Relaxed structures from a DFT study of the etch step *Ga + *NH2 + HF(g) → *Ga-F + NH3(g) (HF turning NH2 into NH3) on GaN(0001), with NH2 on three in four of the top Ga atoms and NH3 on the rest

They can include metastable forms and reference structures, such as a clean host or a free molecule. Learned potentials proposed many of the starting structures, and made any amorphous part.

A slab (FGa48H34N59), relaxed in r2SCAN+rVV10 with the first 57 atoms held:
142
Lattice="11.0056 0 0 -5.5028 9.5311 0 0 0 27.5" pbc="T T F"
H 1.828 0.011 6
H -0.904 1.588 6
H 1.828 3.165 6
H 7.331 3.188 6
H 4.598 4.766 6
H 7.33 6.342 6
H 1.828 6.365 6
H -0.904 7.942 6
H 1.828 9.52 6
N 7.339 0.003 7.02
N 4.586 1.588 6.954
N 10.085 1.588 7.02
N 1.836 3.18 7.02
N 7.339 3.174 7.02
N -0.917 4.766 6.954
N 4.582 4.766 7.02
N -3.667 6.357 7.02
N 1.836 6.351 7.02
N -0.921 7.943 7.02
N 4.586 7.943 6.954
N -3.667 9.528 7.02
Ga 3.708 0.068 7.603
Ga 0.917 1.588 7.64
Ga 6.342 1.589 7.604
Ga 3.708 3.109 7.603
Ga -1.795 3.245 7.604
Ga 0.839 4.766 7.603
Ga 6.42 4.766 7.64
Ga -1.795 6.286 7.603
Ga 3.708 6.422 7.603
Ga 0.917 7.943 7.64
Ga 6.342 7.943 7.603
Ga 3.708 9.463 7.604
N 3.668 0 9.56
N 9.171 0 9.56
N 0.917 1.589 9.56
N 6.42 1.589 9.56
N -1.834 3.177 9.56
N 3.668 3.177 9.56
N 0.917 4.766 9.56
N 6.42 4.766 9.56
N -1.834 6.354 9.56
N 3.668 6.354 9.56
N -4.586 7.943 9.56
N 0.917 7.943 9.56
Ga 1.834 0 10.198
Ga 7.337 0 10.198
Ga -0.917 1.589 10.198
Ga 4.586 1.589 10.198
Ga 1.834 3.177 10.198
Ga 7.337 3.177 10.198
Ga -0.917 4.766 10.198
Ga 4.586 4.766 10.198
Ga -3.669 6.354 10.198
Ga 1.834 6.354 10.198
Ga -0.917 7.943 10.198
Ga 4.586 7.943 10.198
N 1.833 0.007 12.139
N -0.912 1.586 12.141
N 4.582 1.591 12.146
N 1.827 3.176 12.141
N 7.338 3.182 12.14
N -0.916 4.763 12.147
N 4.59 4.762 12.138
N 7.334 6.349 12.137
N 1.834 6.357 12.136
N -0.915 7.942 12.135
N 4.589 7.941 12.143
N 1.831 9.529 12.145
Ga 9.176 0 12.777
Ga 0.917 1.59 12.81
Ga 6.42 1.598 12.776
Ga 3.658 3.183 12.788
Ga 9.172 3.17 12.791
Ga 0.923 4.77 12.79
Ga 6.42 4.766 12.805
Ga 3.67 6.347 12.782
Ga -1.838 6.357 12.781
Ga -4.576 7.944 12.782
Ga 0.913 7.935 12.79
Ga -1.837 9.526 12.784
N 0.912 1.59 14.75
N 6.42 1.599 14.731
N 3.65 3.183 14.732
N 9.176 3.163 14.737
N 0.924 4.781 14.737
N 6.423 4.762 14.743
N 3.671 6.342 14.718
N -1.837 6.365 14.718
N -4.572 7.946 14.72
N 0.915 7.936 14.733
N -1.833 9.523 14.726
N 3.667 9.521 14.731
Ga 4.575 1.591 15.289
Ga -0.923 4.773 15.292
Ga 4.598 7.925 15.294
Ga 1.825 9.529 15.286
Ga 1.838 0.005 15.404
Ga 10.092 1.573 15.417
Ga 1.814 3.181 15.415
Ga 7.346 3.187 15.414
Ga 4.592 4.758 15.404
Ga -3.669 6.353 15.395
Ga 1.845 6.357 15.409
Ga -0.913 7.94 15.406
F 7.295 0.026 17.136
N 1.928 0.112 17.314
N 10.069 1.308 17.303
N 4.518 1.642 17.286
N 1.595 3.267 17.313
N 7.427 3.277 17.319
N 4.582 4.629 17.313
N -0.953 4.776 17.28
N 7.261 6.396 17.307
N 2.028 6.467 17.309
N -0.915 7.843 17.315
N 4.688 7.868 17.28
H 5.566 7.374 17.533
H 1.027 0.493 17.61
H 9.128 1.092 17.62
H 3.644 1.165 17.575
H 4.508 2.643 17.563
H -1.819 4.302 17.584
H -0.11 4.253 17.582
H 3.762 5.15 17.632
H 7.344 5.437 17.643
H -0.942 5.756 17.601
H 1.811 7.415 17.607
H 3.876 7.357 17.642
H 4.709 8.837 17.624
H 5.327 1.171 17.685
H 1.71 2.343 17.721
H 7.68 2.376 17.71
H 6.511 3.49 17.705
H 2.324 3.828 17.741
H 5.36 5.162 17.693
H -2.898 6.84 17.658
H -0.01 8.136 17.669
H -1.577 8.502 17.713
H -3.569 8.714 17.726
H -0.603 2.095 17.848
H 1.404 5.862 17.83
